Relaxed structures: Pm-3n Nb3Sn(100) on Fm-3m Cu(100)

2 cells of Nb3Sn(100) on 9 of Cu(100), with [01-1] along [011]; the film is strained by +1.2% and +1.2% in the plane and −0.8% along its normal. The learned potential PET-MAD placed the film on the substrate, for up to three pairs of terminations. DFT then relaxed up to 6 Å on each side of the interface, with the rest of the substrate held and the rest of the film rigid, and the same atoms of each slab alone.

The interface (63 Cu, 30 Nb and 10 Sn atoms), relaxed in r2SCAN+rVV10:
103
Lattice="7.5718 0 0 0 7.5718 0 0 0 38.4" pbc="T T F"
Cu 0 2.523 7.074
Cu 2.524 2.523 7.074
Cu 5.048 2.523 7.074
Cu 0 5.047 7.074
Cu 2.524 5.047 7.074
Cu 5.048 5.047 7.074
Cu 0 7.57 7.074
Cu 2.524 7.57 7.074
Cu 5.048 7.57 7.074
Cu 1.261 1.261 8.792
Cu 3.785 1.261 8.792
Cu 6.309 1.261 8.792
Cu 1.261 3.784 8.792
Cu 3.785 3.784 8.792
Cu 6.309 3.784 8.792
Cu 1.261 6.308 8.792
Cu 3.785 6.308 8.792
Cu 6.309 6.308 8.792
Cu 0.001 0.001 10.57
Cu 2.525 0.001 10.57
Cu 5.048 0.001 10.57
Cu 0.001 2.525 10.57
Cu 2.525 2.525 10.57
Cu 5.048 2.525 10.57
Cu 0.001 5.049 10.57
Cu 2.525 5.049 10.57
Cu 5.048 5.049 10.57
Cu 1.262 1.262 12.324
Cu 3.786 1.262 12.324
Cu 6.31 1.262 12.324
Cu 1.262 3.786 12.324
Cu 3.786 3.786 12.324
Cu 6.31 3.786 12.324
Cu 1.262 6.31 12.324
Cu 3.786 6.31 12.324
Cu 6.31 6.31 12.324
Cu 5.05 0.002 14.102
Cu 2.501 2.529 14.102
Cu 5.023 2.549 14.103
Cu 7.57 2.522 14.101
Cu 0.003 5.026 14.101
Cu 2.524 5.048 14.076
Cu 5.043 5.071 14.102
Cu 0.024 7.548 14.102
Cu 2.546 7.569 14.101
Cu 6.31 1.262 15.758
Cu 3.707 3.866 15.822
Cu 1.338 6.234 15.816
Cu 1.298 1.231 15.892
Cu 3.75 1.295 15.89
Cu 1.193 3.72 15.937
Cu 6.278 3.822 15.89
Cu 6.341 6.275 15.892
Cu 3.852 6.379 15.938
Cu 4.849 2.723 17.504
Cu 0.203 7.37 17.508
Cu 5.304 0.255 17.646
Cu 7.318 2.268 17.646
Cu 2.518 5.054 17.58
Cu 2.653 0.036 17.831
Cu 2.396 2.498 17.831
Cu 7.536 4.919 17.831
Cu 5.074 5.177 17.831
Sn 0.661 3.195 19.846
Sn 4.379 6.913 19.846
Nb 7.238 0.337 19.882
Nb 5.374 2.202 19.882
Nb 3.498 4.076 19.857
Nb 1.54 6.034 19.856
Nb 2.52 1.269 20.979
Nb 6.306 5.055 20.979
Nb 5.384 0.348 22.401
Nb 7.226 2.19 22.401
Sn 4.412 3.163 22.424
Nb 1.606 4.142 22.393
Nb 3.433 5.968 22.393
Sn 0.627 6.948 22.424
Nb 2.519 1.269 23.677
Nb 6.305 5.055 23.677
Nb 7.243 0.332 24.994
Nb 5.368 2.204 24.994
Sn 0.626 3.162 24.994
Nb 3.457 4.118 24.994
Nb 1.582 5.99 24.994
Sn 4.412 6.948 24.994
Nb 2.52 1.27 26.306
Nb 6.306 5.056 26.306
Sn 4.413 3.162 27.542
Sn 0.627 6.948 27.542
Nb 5.369 0.334 27.67
Nb 7.243 2.208 27.67
Nb 1.583 4.12 27.67
Nb 3.458 5.994 27.67
Nb 2.521 1.271 28.974
Nb 6.307 5.057 28.974
Nb 7.306 0.274 30.133
Nb 5.311 2.265 30.127
Nb 3.52 4.059 30.133
Nb 1.525 6.051 30.127
Sn 0.627 3.162 30.438
Sn 4.413 6.948 30.438
Nb 2.519 1.27 31.383
Nb 6.305 5.056 31.383

The strained slab of Pm-3n Nb3Sn(100) alone (30 Nb and 10 Sn atoms), relaxed in r2SCAN+rVV10:
40
Lattice="7.5718 0 0 0 7.5718 0 0 0 25.6" pbc="T T F"
Sn 0.608 3.15 6.89
Sn 4.394 6.936 6.89
Nb 7.164 0.383 7.3
Nb 5.412 2.135 7.3
Nb 3.378 4.169 7.3
Nb 1.626 5.92 7.3
Nb 2.507 1.263 8.28
Nb 6.293 5.049 8.28
Nb 5.369 0.34 9.616
Nb 7.221 2.191 9.635
Nb 1.583 4.126 9.616
Nb 3.435 5.977 9.635
Sn 4.405 3.162 9.75
Sn 0.619 6.948 9.75
Nb 2.513 1.27 10.95
Nb 6.299 5.056 10.95
Nb 7.24 0.337 12.282
Nb 5.365 2.209 12.282
Sn 0.623 3.167 12.283
Nb 3.454 4.123 12.282
Nb 1.579 5.995 12.282
Sn 4.409 6.953 12.283
Nb 2.518 1.274 13.594
Nb 6.303 5.06 13.594
Sn 4.411 3.167 14.83
Sn 0.625 6.953 14.83
Nb 5.366 0.338 14.959
Nb 7.241 2.212 14.958
Nb 1.58 4.124 14.959
Nb 3.455 5.998 14.958
Nb 2.519 1.275 16.262
Nb 6.304 5.061 16.262
Nb 7.303 0.278 17.422
Nb 5.309 2.27 17.416
Nb 3.517 4.064 17.422
Nb 1.523 6.056 17.416
Sn 0.624 3.166 17.726
Sn 4.41 6.952 17.726
Nb 2.517 1.274 18.671
Nb 6.302 5.06 18.671

The interface (63 Cu, 30 Nb and 10 Sn atoms), relaxed in r2SCAN+rVV10:
103
Lattice="7.5718 0 0 0 7.5718 0 0 0 38.4" pbc="T T F"
Cu 0 2.523 7.259
Cu 2.524 2.523 7.259
Cu 5.048 2.523 7.259
Cu 0 5.047 7.259
Cu 2.524 5.047 7.259
Cu 5.048 5.047 7.259
Cu 0 7.57 7.259
Cu 2.524 7.57 7.259
Cu 5.048 7.57 7.259
Cu 1.261 1.261 8.977
Cu 3.785 1.261 8.977
Cu 6.309 1.261 8.977
Cu 1.261 3.784 8.977
Cu 3.785 3.784 8.977
Cu 6.309 3.784 8.977
Cu 1.261 6.308 8.977
Cu 3.785 6.308 8.977
Cu 6.309 6.308 8.977
Cu 0.001 0.001 10.755
Cu 2.525 0.001 10.755
Cu 5.048 0.001 10.755
Cu 0.001 2.525 10.755
Cu 2.525 2.525 10.755
Cu 5.048 2.525 10.755
Cu 0.001 5.049 10.755
Cu 2.525 5.049 10.755
Cu 5.048 5.049 10.755
Cu 1.262 1.262 12.509
Cu 3.786 1.262 12.509
Cu 6.31 1.262 12.509
Cu 1.262 3.786 12.509
Cu 3.786 3.786 12.509
Cu 6.31 3.786 12.509
Cu 1.262 6.31 12.509
Cu 3.786 6.31 12.509
Cu 6.31 6.31 12.509
Cu 2.497 0.019 14.235
Cu 5.114 0.043 14.282
Cu 7.557 0.034 14.293
Cu 2.496 2.546 14.279
Cu 5.055 2.491 14.343
Cu 7.516 2.59 14.319
Cu 0.032 5.049 14.343
Cu 2.464 4.985 14.285
Cu 5.117 4.973 14.258
Cu 3.826 6.251 15.711
Cu 1.199 1.357 15.938
Cu 3.672 1.196 16.052
Cu 3.783 3.668 16.06
Cu 6.428 6.288 16.052
Cu 1.325 6.463 16.11
Cu 6.248 3.83 16.214
Cu 6.305 1.346 16.306
Cu 1.15 3.848 16.331
Cu 4.886 7.266 17.45
Cu 2.847 5.212 17.5
Cu 2.238 2.189 17.906
Cu 0.433 0.493 18.013
Cu 4.637 2.385 18.046
Cu 0.101 5.604 18.101
Cu 5.203 4.905 18.282
Cu 2.726 7.397 18.34
Cu 7.086 3.044 18.373
Nb 5.916 0.444 19.456
Nb 1.961 4.173 19.461
Nb 3.14 1.343 20.559
Nb 4.989 3.164 20.627
Nb 6.867 5.057 20.647
Sn 4.013 6.02 20.556
Nb 1.143 6.908 20.564
Sn 0.277 2.19 20.734
Nb 5.902 0.316 21.929
Nb 2.158 4.129 21.931
Sn 4.023 2.232 23.235
Nb 4.989 5.061 23.243
Sn 0.245 6.026 23.238
Nb 3.063 6.985 23.227
Nb 1.226 1.251 23.286
Nb 6.834 3.213 23.272
Nb 5.914 0.348 24.569
Nb 2.125 4.135 24.568
Nb 3.063 1.288 25.852
Sn 0.232 2.242 25.852
Nb 4.973 3.198 25.854
Nb 6.849 5.074 25.852
Sn 4.018 6.028 25.852
Nb 1.187 6.984 25.854
Nb 5.909 0.349 27.179
Nb 2.123 4.135 27.179
Sn 4.015 2.241 28.368
Sn 0.23 6.027 28.368
Nb 1.186 1.285 28.521
Nb 6.845 3.199 28.524
Nb 4.971 5.071 28.521
Nb 3.059 6.984 28.524
Nb 5.91 0.348 29.887
Nb 2.124 4.134 29.887
Nb 3.126 1.343 30.889
Nb 4.915 3.14 30.886
Nb 6.912 5.129 30.889
Nb 1.129 6.926 30.886
Sn 0.234 2.239 31.204
Sn 4.019 6.025 31.204

The strained slab of Pm-3n Nb3Sn(100) alone (30 Nb and 10 Sn atoms), relaxed in r2SCAN+rVV10:
40
Lattice="7.5718 0 0 0 7.5718 0 0 0 25.6" pbc="T T F"
Nb 5.301 0.972 6.867
Nb 2.699 3.574 6.872
Sn 0.218 2.266 7.903
Sn 4.007 6.054 7.903
Nb 6.905 5.163 8.217
Nb 1.109 6.94 8.218
Nb 3.042 1.305 8.293
Nb 4.968 3.231 8.293
Nb 5.95 0.322 9.276
Nb 2.062 4.21 9.28
Nb 1.173 1.304 10.682
Nb 6.84 3.227 10.684
Nb 4.968 5.1 10.682
Nb 3.045 7.004 10.684
Sn 4.007 2.266 10.794
Sn 0.22 6.052 10.786
Nb 5.886 0.385 12.015
Nb 2.126 4.146 12.015
Nb 3.052 1.309 13.322
Sn 0.221 2.264 13.322
Nb 4.962 3.219 13.324
Nb 6.838 5.095 13.322
Sn 4.007 6.049 13.322
Nb 1.177 7.005 13.324
Nb 5.898 0.37 14.649
Nb 2.112 4.156 14.649
Sn 4.005 2.262 15.838
Sn 0.219 6.048 15.838
Nb 1.175 1.306 15.991
Nb 6.834 3.22 15.994
Nb 4.961 5.092 15.991
Nb 3.048 7.006 15.994
Nb 5.9 0.369 17.357
Nb 2.114 4.155 17.357
Nb 3.116 1.364 18.359
Nb 4.905 3.161 18.356
Nb 6.902 5.15 18.359
Nb 1.119 6.947 18.356
Sn 0.223 2.26 18.674
Sn 4.009 6.046 18.674
